Relaxed structures from a DFT study of Cl on Se's site in free-standing monolayer MoSSe (Janus 2H)

They can include metastable forms and reference structures, such as a clean host or a free molecule. Learned potentials proposed many of the starting structures, and made any amorphous part.

A slab (ClMo36S36Se35, net moment 1 μB), relaxed in rev-vdW-DF2:
108
Lattice="19.416 0 0 -9.708 16.8147 0 0 0 19" pbc="T T F"
Cl -0.106 1.808 7.85
Se 3.215 1.883 7.896
Se 6.466 1.871 7.875
Se 9.704 1.868 7.869
Se 12.937 1.865 7.861
Se 16.171 1.866 7.853
Se 1.621 4.643 7.897
Se -1.61 4.673 7.86
Se 4.851 4.669 7.887
Se 8.086 4.671 7.872
Se 11.322 4.67 7.864
Se 14.558 4.671 7.854
Se -3.232 7.474 7.863
Se 0.006 7.459 7.877
Se 3.236 7.467 7.875
Se 6.47 7.47 7.872
Se 9.706 7.472 7.866
Se 12.944 7.473 7.861
Se -4.853 10.276 7.864
Se -1.615 10.275 7.865
Se 1.619 10.27 7.872
Se 4.852 10.272 7.869
Se 8.087 10.273 7.864
Se 11.326 10.275 7.861
Se -6.469 13.081 7.863
Se -3.235 13.081 7.865
Se 0 13.078 7.87
Se 3.235 13.077 7.869
Se 6.466 13.074 7.861
Se 9.706 13.075 7.854
Se -8.084 15.887 7.86
Se -4.863 15.893 7.877
Se -1.622 15.884 7.872
Se 1.617 15.88 7.869
Se 4.857 15.882 7.865
Se 8.084 15.874 7.854
Mo 3.225 0.008 9.588
Mo 6.471 0.003 9.582
Mo 9.709 0 9.577
Mo 12.946 0.002 9.572
Mo 16.19 0.006 9.568
Mo 19.405 0.005 9.553
Mo 4.86 2.8 9.594
Mo 8.091 2.803 9.58
Mo 11.326 2.803 9.573
Mo 14.561 2.801 9.563
Mo 17.796 2.791 9.553
Mo 0.001 5.591 9.587
Mo 3.237 5.612 9.594
Mo 6.475 5.607 9.584
Mo 9.709 5.605 9.574
Mo 12.944 5.604 9.567
Mo 16.178 5.596 9.561
Mo -4.854 8.405 9.568
Mo -1.616 8.407 9.573
Mo 1.62 8.404 9.582
Mo 4.855 8.408 9.58
Mo 8.091 8.408 9.574
Mo 11.326 8.408 9.57
Mo -6.474 11.211 9.569
Mo -3.236 11.21 9.571
Mo 0 11.208 9.576
Mo 3.237 11.21 9.577
Mo 6.472 11.21 9.573
Mo 9.707 11.211 9.567
Mo -4.853 14.014 9.573
Mo -1.619 14.013 9.576
Mo 1.619 14.013 9.576
Mo 4.857 14.013 9.572
Mo 8.088 14.012 9.563
Mo 11.317 14.016 9.561
Mo 1.652 2.82 9.665
S -0.002 1.867 11.101
S 3.26 1.866 11.15
S 6.482 1.868 11.121
S 9.712 1.869 11.11
S 12.948 1.871 11.104
S 16.189 1.881 11.098
S -1.631 4.647 11.098
S 1.627 4.692 11.149
S 4.861 4.675 11.122
S 8.096 4.672 11.114
S 11.329 4.671 11.105
S 14.563 4.668 11.098
S -3.236 7.464 11.099
S -0.004 7.469 11.112
S 3.24 7.482 11.121
S 6.476 7.478 11.114
S 9.711 7.475 11.106
S 12.945 7.472 11.102
S -4.856 10.275 11.101
S -1.62 10.275 11.107
S 1.618 10.277 11.111
S 4.857 10.279 11.11
S 8.092 10.278 11.105
S 11.325 10.277 11.102
S -6.48 13.083 11.099
S -3.238 13.076 11.107
S 0 13.078 11.109
S 3.239 13.08 11.108
S 6.476 13.08 11.104
S 9.706 13.08 11.098
S -8.118 15.882 11.098
S -4.859 15.878 11.112
S -1.617 15.88 11.111
S 1.622 15.882 11.108
S 4.862 15.885 11.103
S 8.106 15.883 11.098

A slab (ClMo36S36Se35, charge -1, net moment 2 μB), relaxed in rev-vdW-DF2:
108
Lattice="19.416 0 0 -9.708 16.8147 0 0 0 19" pbc="T T F"
Cl -0.003 1.754 7.803
Se 3.221 1.88 7.939
Se 6.469 1.868 7.932
Se 9.708 1.868 7.934
Se 12.947 1.868 7.931
Se 16.196 1.88 7.94
Se 1.61 4.65 7.948
Se -1.61 4.652 7.945
Se 4.85 4.666 7.942
Se 8.088 4.671 7.934
Se 11.328 4.671 7.933
Se 14.566 4.666 7.941
Se -3.23 7.466 7.936
Se 0 7.454 7.945
Se 3.229 7.465 7.936
Se 6.47 7.468 7.932
Se 9.708 7.47 7.931
Se 12.946 7.469 7.932
Se -4.852 10.273 7.931
Se -1.616 10.272 7.93
Se 1.616 10.272 7.93
Se 4.851 10.272 7.931
Se 8.088 10.275 7.928
Se 11.328 10.275 7.928
Se -6.467 13.081 7.925
Se -3.232 13.078 7.926
Se 0 13.076 7.931
Se 3.232 13.077 7.926
Se 6.467 13.08 7.925
Se 9.708 13.077 7.913
Se -8.082 15.883 7.912
Se -4.861 15.89 7.934
Se -1.62 15.882 7.933
Se 1.62 15.882 7.933
Se 4.86 15.889 7.932
Se 8.082 15.882 7.911
Mo -0.001 0.011 9.601
Mo 3.227 0.009 9.64
Mo 6.471 0 9.641
Mo 9.708 -0.002 9.639
Mo 12.945 0 9.64
Mo 16.189 0.007 9.638
Mo 4.859 2.796 9.649
Mo 8.091 2.802 9.641
Mo 11.325 2.801 9.64
Mo 14.556 2.796 9.648
Mo -3.236 5.603 9.647
Mo 3.236 5.603 9.649
Mo 6.473 5.604 9.643
Mo 9.708 5.604 9.639
Mo 12.943 5.604 9.642
Mo -4.854 8.406 9.64
Mo -1.615 8.41 9.643
Mo 1.615 8.409 9.644
Mo 4.853 8.405 9.64
Mo 8.089 8.408 9.636
Mo 11.327 8.408 9.636
Mo -6.472 11.212 9.634
Mo -3.234 11.211 9.635
Mo 0 11.209 9.638
Mo 3.234 11.211 9.635
Mo 6.471 11.212 9.633
Mo 9.708 11.213 9.63
Mo -4.849 14.014 9.634
Mo -1.619 14.012 9.637
Mo 1.619 14.011 9.637
Mo 4.849 14.014 9.633
Mo 8.097 14.016 9.622
Mo 11.319 14.016 9.622
Mo 1.641 2.804 9.696
Mo 17.776 2.808 9.694
Mo -0.001 5.591 9.658
S -0.001 1.863 11.166
S 3.249 1.867 11.197
S 6.478 1.865 11.179
S 9.708 1.866 11.173
S 12.938 1.865 11.178
S 16.168 1.867 11.194
S -1.631 4.674 11.197
S 1.629 4.672 11.197
S 4.856 4.669 11.178
S 8.092 4.67 11.174
S 11.324 4.67 11.174
S 14.559 4.668 11.177
S -3.236 7.476 11.176
S 0 7.472 11.179
S 3.236 7.475 11.177
S 6.473 7.475 11.173
S 9.708 7.475 11.17
S 12.943 7.475 11.172
S -4.854 10.278 11.168
S -1.618 10.279 11.173
S 1.618 10.279 11.173
S 4.854 10.278 11.168
S 8.091 10.28 11.165
S 11.325 10.28 11.165
S -6.478 13.087 11.161
S -3.236 13.078 11.17
S 0 13.078 11.17
S 3.236 13.078 11.17
S 6.478 13.086 11.161
S 9.708 13.084 11.16
S -8.115 15.888 11.154
S -4.861 15.88 11.169
S -1.619 15.878 11.172
S 1.619 15.878 11.171
S 4.861 15.88 11.168
S 8.114 15.888 11.154
